Relaxed crystal structures

Rb2SnTeO6 (P-31c), relaxed in r2SCAN+rVV10:
{"group": "P-31c", "cell": {"a": 5.442, "c": 12.761}, "sites": [["Rb", "4f", "1/3", "2/3", 0.4614], ["Sn", "2d", "2/3", "1/3", 0.25], ["Te", "2a", 0, 0, 0.25], ["O", "12i", 0.3159, 0.0576, 0.3391]]}

Rb2Sn2O5 (C2/m), relaxed in r2SCAN+rVV10:
{"group": "C2/m", "cell": {"a": 11.65, "b": 3.942, "c": 7.302, "beta": 98.65}, "sites": [["Rb", "4i", 0.3936, 0, 0.6347], ["Sn", "4i", 0.146, 0, 0.8963], ["O", "2a", 0, 0, 0], ["O", "4i", 0.1308, 0, 0.6338], ["O", "4i", 0.3202, 0, 0.017]]}

Rb2MgSnO4 (Pnnm), relaxed in r2SCAN+rVV10:
{"group": "Pnnm", "cell": {"a": 12.648, "b": 5.554, "c": 3.241}, "sites": [["Rb", "4g", 0.2539, 0.6614, 0], ["Mg", "2a", 0, 0, 0], ["Sn", "2d", 0, 0.5, 0.5], ["O", "4g", 0.0864, 0.3406, 0], ["O", "4g", 0.4166, 0.3183, 0]]}

RbScSnO4 (Pmn21), relaxed in r2SCAN+rVV10:
{"group": "Pmn2_1", "cell": {"a": 3.201, "b": 5.455, "c": 13.21}, "sites": [["Rb", "2a", 0, 0.3956, 0.25], ["Sc", "2a", 0, 0.7416, 0.0059], ["Sn", "2a", 0, 0.7626, 0.4937], ["O", "2a", 0, 0.087, 0.0772], ["O", "2a", 0, 0.4042, 0.9154], ["O", "2a", 0, 0.0981, 0.4244], ["O", "2a", 0, 0.4428, 0.5788]]}

K2SnTeO6 (P-31c), relaxed in r2SCAN+rVV10:
{"group": "P-31c", "cell": {"a": 5.418, "c": 12.121}, "sites": [["K", "4f", "1/3", "2/3", 0.4611], ["Te", "2d", "2/3", "1/3", 0.25], ["Sn", "2a", 0, 0, 0.25], ["O", "12i", 0.3524, 0.0715, 0.3434]]}

Rb2SnTeO6 (P-31c), relaxed in r2SCAN:
{"group": "P-31c", "cell": {"a": 5.46, "c": 12.923}, "sites": [["Rb", "4f", "1/3", "2/3", 0.4591], ["Sn", "2d", "2/3", "1/3", 0.25], ["Te", "2a", 0, 0, 0.25], ["O", "12i", 0.3158, 0.0582, 0.338]]}

Rb3CuSnO5 (P21/m), relaxed in r2SCAN+rVV10:
{"group": "P2_1/m", "cell": {"a": 9.595, "b": 5.58, "c": 7.161, "beta": 81.33}, "sites": [["Rb", "2e", 0.1718, 0.25, 0.6096], ["Rb", "2e", 0.8054, 0.25, 0.6932], ["Rb", "2e", 0.3858, 0.25, -0.0018], ["Cu", "2e", 0.5049, 0.25, 0.4953], ["Sn", "2e", -0.0085, 0.25, 0.0955], ["O", "2e", -0.0163, 0.25, 0.3656], ["O", "4f", 0.1411, 0.004, -0.0178], ["O", "4f", 0.4499, -0.0006, 0.3561]]}

Rb3AgSnO5 (P-1), relaxed in r2SCAN+rVV10:
{"group": "P-1", "cell": {"a": 9.772, "b": 5.82, "c": 7.094, "alpha": 90.35, "beta": 78.56, "gamma": 92.41}, "sites": [["Rb", "2i", 0.1636, 0.2247, 0.5959], ["Rb", "2i", 0.8035, 0.2826, 0.7051], ["Rb", "2i", 0.3789, 0.2449, -0.0026], ["Ag", "2i", 0.5079, 0.2504, 0.4924], ["Sn", "2i", -0.0109, 0.2511, 0.0915], ["O", "2i", -0.0229, 0.2532, 0.3658], ["O", "2i", 0.1353, -0.0046, 0.0012], ["O", "2i", 0.1387, 0.4859, -0.0439], ["O", "2i", 0.4391, -0.0054, 0.3423], ["O", "2i", 0.4395, 0.4942, 0.3422]]}

Rb3CuSnO5 (P21/m), relaxed in r2SCAN+rVV10:
{"group": "P2_1/m", "cell": {"a": 6.335, "b": 5.612, "c": 12.035, "beta": 61.76}, "sites": [["Rb", "2e", 0.2822, 0.75, 0.3225], ["Rb", "2e", 0.6831, 0.75, 0.5127], ["Rb", "2e", 0.41, 0.75, 0.9147], ["Cu", "2e", -0.0804, 0.75, 0.2041], ["Sn", "2e", -0.063, 0.25, 0.2573], ["O", "2e", -0.0421, 0.25, 0.4133], ["O", "4f", 0.1501, 0.9828, 0.1451], ["O", "4f", 0.6955, 0.9878, 0.2754]]}
